Relaxed point defects in HgS (P3121)

Each is one defect in a periodic cell, named by the atoms that it adds and removes. Nearby atoms may have rearranged, and its site needn't be the most stable one. Unless it was free, the lattice is the bulk crystal's, which may come from another functional.

One S vacancy (Hg27S26, charge +2), relaxed in r2SCAN+rVV10:
53
Lattice="6.2413 -3.6034 -9.5335 0 7.2068 -9.5335 6.2413 3.6034 9.5335" pbc="T T T"
Hg 5.041 3.698 -15.922
Hg 6.963 1.731 -13.15
Hg 4.799 5.997 -12.662
S 6.284 0.129 -11.212
S 4.196 3.59 -11.123
Hg 4.802 1.247 -9.632
Hg 2.72 4.641 -9.521
Hg 6.967 5.469 -9.108
S 9.226 5.309 -8.1
S 5.266 -1.758 -8.013
S 3.147 1.781 -7.958
S 7.304 1.806 -8.011
S 1.003 5.374 -7.968
S 4.891 5.392 -7.765
Hg 0.853 3.495 -6.477
Hg 3.039 0.002 -6.361
Hg 7.082 0.003 -6.389
Hg 9.088 3.565 -6.387
Hg 5.022 3.518 -6.316
Hg 2.859 7.241 -6.334
Hg 7.091 7.311 -6.233
S 11.128 5.415 -4.95
S 3.151 -1.8 -4.794
S 7.308 -1.788 -4.763
S 1.067 1.792 -4.785
S 9.37 1.792 -4.772
S 5.225 9.004 -4.767
S 5.265 1.743 -4.737
S 7.207 5.428 -4.743
S 3 5.523 -4.593
Hg 8.942 -0.838 -3.284
Hg 2.74 2.455 -3.169
Hg 6.896 2.631 -3.218
Hg 11.023 2.569 -3.204
Hg 8.915 6.185 -3.189
Hg 4.729 6.221 -3.073
S 2.118 -0.027 -1.586
S 10.415 0.025 -1.589
S 8.345 3.588 -1.56
S 6.282 -0.148 -1.506
S 4.194 3.528 -1.549
S 6.269 7.197 -1.549
Hg 4.734 8.266 -0.086
Hg 0.671 0.964 0.031
Hg 4.807 1.081 -0.005
Hg 8.981 1.166 -0.013
Hg 6.87 4.63 0.018
Hg 2.728 4.455 0.097
S 3.134 1.801 1.573
S 7.284 1.792 1.587
S 5.22 5.389 1.594
Hg 5.099 3.596 3.186
Hg 6.86 2.591 6.346

One S vacancy (Hg27S26), relaxed in r2SCAN+rVV10:
53
Lattice="6.2413 -3.6034 -9.5335 0 7.2068 -9.5335 6.2413 3.6034 9.5335" pbc="T T T"
Hg 5.112 3.593 -15.793
S 5.351 1.897 -14.139
Hg 7.047 2.857 -12.366
S 6.259 0.023 -11.061
S 3.978 3.574 -11.132
Hg 6.844 4.256 -10.039
Hg 4.701 1.019 -9.559
Hg 6.815 -2.571 -9.507
Hg 2.613 4.636 -9.495
Hg 10.949 4.62 -9.507
S 5.338 5.233 -8.156
S 3.086 1.768 -7.968
S 7.355 1.791 -7.977
S 9.279 5.354 -7.995
S 5.211 -1.839 -7.888
S 1.047 5.449 -7.881
Hg 5.128 3.569 -6.477
Hg 7.084 7.13 -6.456
Hg 2.96 -0.01 -6.371
Hg 7.123 -0.011 -6.385
Hg 9.235 3.626 -6.346
Hg 0.852 3.696 -6.25
Hg 2.979 7.189 -6.337
S 7.333 -1.776 -4.754
S 1.065 1.828 -4.76
S 5.199 1.82 -4.844
S 7.178 5.388 -4.818
S 9.428 1.855 -4.748
S 2.993 5.556 -4.576
Hg 4.691 -1.025 -3.2
Hg 8.95 -0.891 -3.244
Hg 2.681 2.612 -3.177
Hg 6.804 2.573 -3.219
Hg 11.042 2.714 -3.199
Hg 8.803 6.192 -3.25
Hg 4.718 6.276 -3.101
S 6.224 -0.057 -1.637
S 2.055 0.013 -1.553
S 10.398 -0.028 -1.553
S 4.181 3.595 -1.581
S 8.278 3.567 -1.603
S 6.221 7.228 -1.52
Hg 4.795 0.908 0.012
Hg 8.894 1.002 -0.014
Hg 6.847 4.615 0.004
Hg 2.744 4.523 0.065
S 3.19 1.738 1.578
S 7.267 1.765 1.558
S 5.237 5.393 1.602
Hg 5.112 3.611 3.19
S 9.325 1.801 4.739
S 5.23 1.819 4.765
Hg 6.835 2.629 6.353

One S vacancy (Hg27S26, charge +1, atomic moments summing to 0.7 μB), relaxed in r2SCAN+rVV10:
53
Lattice="6.2413 -3.6034 -9.5335 0 7.2068 -9.5335 6.2413 3.6034 9.5335" pbc="T T T"
Hg 5.125 3.68 -15.799
S 5.218 1.939 -14.195
Hg 6.873 2.749 -12.326
S 6.263 0.147 -11.13
S 4.047 3.583 -11.08
Hg 6.753 4.405 -9.987
Hg 4.688 1.05 -9.567
Hg 2.67 4.708 -9.439
S 9.009 5.141 -8.364
S 7.315 1.744 -8.028
S 5.216 5.261 -8.033
S 5.215 -1.819 -7.942
S 3.084 1.768 -7.949
S 0.999 5.44 -7.858
Hg 9.097 3.56 -6.533
Hg 2.955 -0.009 -6.358
Hg 7.084 -0.012 -6.388
Hg 5.103 3.542 -6.416
Hg 7.104 7.154 -6.441
Hg 0.884 3.649 -6.279
Hg 2.904 7.201 -6.222
S 5.231 1.795 -4.793
S 9.42 1.917 -4.803
S 7.192 5.412 -4.808
S 7.336 -1.753 -4.74
S 1.074 1.836 -4.731
S 2.881 5.646 -4.363
Hg 9.001 -0.812 -3.297
Hg 11.068 2.792 -3.285
Hg 8.94 6.149 -3.295
Hg 4.719 -1.02 -3.2
Hg 2.717 2.592 -3.155
Hg 6.87 2.607 -3.235
Hg 4.816 6.255 -3.089
S 6.26 -0.164 -1.57
S 10.445 0.056 -1.599
S 8.315 3.597 -1.597
S 2.09 -0.02 -1.531
S 4.235 3.501 -1.528
S 6.354 7.218 -1.519
Hg 4.712 8.192 -0.09
Hg 8.921 1.043 -0.044
Hg 6.863 4.634 0.007
Hg 4.833 0.878 0.066
Hg 0.625 0.984 0.06
Hg 2.775 4.425 0.106
S 7.281 1.76 1.544
S 3.187 1.689 1.616
S 5.243 5.388 1.612
Hg 5.131 3.598 3.192
S 5.247 1.811 4.774
S 9.339 1.808 4.755
Hg 6.858 2.605 6.371

One S vacancy (Hg27S26, charge +2), relaxed in HSE06:
53
Lattice="6.2413 -3.6034 -9.5335 0 7.2068 -9.5335 6.2413 3.6034 9.5335" pbc="T T T"
Hg 5.062 3.696 -15.928
Hg 6.943 1.764 -13.154
Hg 4.799 6.006 -12.656
S 6.271 0.156 -11.233
S 4.171 3.589 -11.122
Hg 4.802 1.237 -9.636
Hg 10.962 4.649 -9.605
Hg 2.718 4.632 -9.523
Hg 6.949 5.443 -9.106
S 9.206 5.284 -8.112
S 5.278 -1.775 -8.011
S 3.169 1.761 -7.959
S 7.314 1.784 -8.008
S 1.025 5.352 -7.969
S 4.904 5.374 -7.761
Hg 0.876 3.488 -6.486
Hg 3.049 0.001 -6.359
Hg 7.105 0.002 -6.388
Hg 9.106 3.564 -6.394
Hg 5.04 3.519 -6.309
Hg 2.874 7.236 -6.328
Hg 7.114 7.315 -6.224
S 11.141 5.432 -4.957
S 3.175 -1.781 -4.788
S 7.32 -1.765 -4.765
S 1.076 1.822 -4.781
S 9.385 1.824 -4.773
S 5.28 1.76 -4.734
S 7.233 5.452 -4.74
S 2.978 5.546 -4.579
Hg 8.933 -0.824 -3.288
Hg 2.733 2.473 -3.172
Hg 6.885 2.646 -3.21
Hg 11.013 2.596 -3.203
Hg 8.917 6.194 -3.187
Hg 4.713 6.233 -3.087
S 2.095 -0.022 -1.594
S 10.386 0.018 -1.593
S 4.165 3.532 -1.55
S 8.323 3.582 -1.556
S 6.229 7.196 -1.552
S 6.266 -0.169 -1.488
Hg 0.661 0.956 0.023
Hg 4.798 1.056 -0.004
Hg 8.978 1.15 -0.013
Hg 6.864 4.615 0.02
Hg 2.722 4.443 0.102
S 3.149 1.767 1.577
S 7.295 1.76 1.584
S 5.234 5.366 1.594
Hg 5.11 3.594 3.185
S 5.237 1.819 4.768
Hg 6.852 2.608 6.341

One S vacancy (Hg27S26, charge +1, atomic moments summing to 0.7 μB), relaxed in HSE06:
53
Lattice="6.2413 -3.6034 -9.5335 0 7.2068 -9.5335 6.2413 3.6034 9.5335" pbc="T T T"
Hg 5.151 3.68 -15.792
S 5.217 1.953 -14.188
Hg 6.848 2.749 -12.356
S 6.242 0.167 -11.138
S 4.053 3.58 -11.08
Hg 6.725 4.416 -9.958
Hg 4.686 1.034 -9.562
Hg 2.675 4.689 -9.453
S 9.002 5.104 -8.371
S 7.328 1.724 -8.028
S 5.214 5.248 -8.031
S 5.233 -1.84 -7.937
S 3.099 1.749 -7.949
S 1.028 5.417 -7.867
Hg 9.108 3.553 -6.536
Hg 2.967 -0.011 -6.36
Hg 7.11 -0.013 -6.386
Hg 5.129 3.537 -6.416
Hg 7.12 7.151 -6.439
Hg 0.895 3.648 -6.283
Hg 2.919 7.204 -6.219
S 3.114 -1.775 -4.777
S 5.245 1.812 -4.788
S 9.432 1.949 -4.799
S 7.227 5.434 -4.801
S 7.347 -1.731 -4.736
S 1.083 1.861 -4.729
S 2.873 5.677 -4.359
Hg 8.992 -0.79 -3.304
Hg 11.06 2.809 -3.28
Hg 8.944 6.17 -3.281
Hg 4.711 -1.006 -3.199
Hg 2.705 2.611 -3.152
Hg 6.855 2.627 -3.226
Hg 4.803 6.268 -3.096
S 6.241 -0.18 -1.568
S 10.417 0.045 -1.605
S 8.297 3.592 -1.596
S 2.07 -0.019 -1.535
S 4.204 3.509 -1.528
S 6.318 7.216 -1.525
Hg 4.706 8.181 -0.085
Hg 0.615 0.976 0.048
Hg 8.918 1.022 -0.043
Hg 6.857 4.62 0.002
Hg 4.826 0.86 0.06
Hg 2.766 4.407 0.111
S 7.293 1.735 1.542
S 3.2 1.659 1.615
S 5.255 5.364 1.607
Hg 5.137 3.598 3.192
S 5.259 1.835 4.778
Hg 6.85 2.622 6.372

One S vacancy (Hg27S26), relaxed in HSE06:
53
Lattice="6.2413 -3.6034 -9.5335 0 7.2068 -9.5335 6.2413 3.6034 9.5335" pbc="T T T"
Hg 5.138 3.593 -15.784
S 5.371 1.909 -14.137
Hg 7.006 2.871 -12.381
S 6.237 0.023 -11.061
S 3.972 3.575 -11.129
Hg 6.81 4.245 -10.036
Hg 4.694 1.008 -9.559
Hg 6.807 -2.585 -9.509
Hg 2.609 4.623 -9.502
Hg 10.955 4.619 -9.501
S 5.352 5.214 -8.163
S 3.098 1.748 -7.97
S 7.366 1.764 -7.977
S 9.286 5.332 -7.997
S 5.226 -1.864 -7.883
S 1.07 5.429 -7.878
Hg 5.152 3.568 -6.482
Hg 7.101 7.127 -6.456
Hg 2.977 -0.01 -6.37
Hg 7.137 -0.012 -6.383
Hg 9.247 3.625 -6.349
Hg 0.869 3.694 -6.252
Hg 2.984 7.188 -6.331
S 7.341 -1.752 -4.753
S 1.074 1.848 -4.759
S 5.212 1.843 -4.842
S 7.207 5.407 -4.817
S 9.439 1.88 -4.745
S 2.982 5.582 -4.566
Hg 8.942 -0.853 -3.255
Hg 4.684 -1.013 -3.199
Hg 2.67 2.628 -3.176
Hg 6.794 2.59 -3.217
Hg 11.036 2.734 -3.199
Hg 8.806 6.206 -3.241
Hg 4.718 6.281 -3.114
S 6.205 -0.058 -1.643
S 2.033 0.016 -1.555
S 10.373 -0.029 -1.554
S 4.159 3.596 -1.584
S 8.255 3.565 -1.602
S 6.196 7.227 -1.522
Hg 4.791 0.894 0.008
Hg 8.887 0.991 -0.014
Hg 6.84 4.603 0.002
Hg 2.737 4.484 0.076
S 3.202 1.711 1.578
S 7.278 1.744 1.558
S 5.247 5.372 1.599
Hg 5.119 3.61 3.189
S 9.337 1.821 4.743
S 5.24 1.841 4.768
Hg 6.826 2.645 6.356
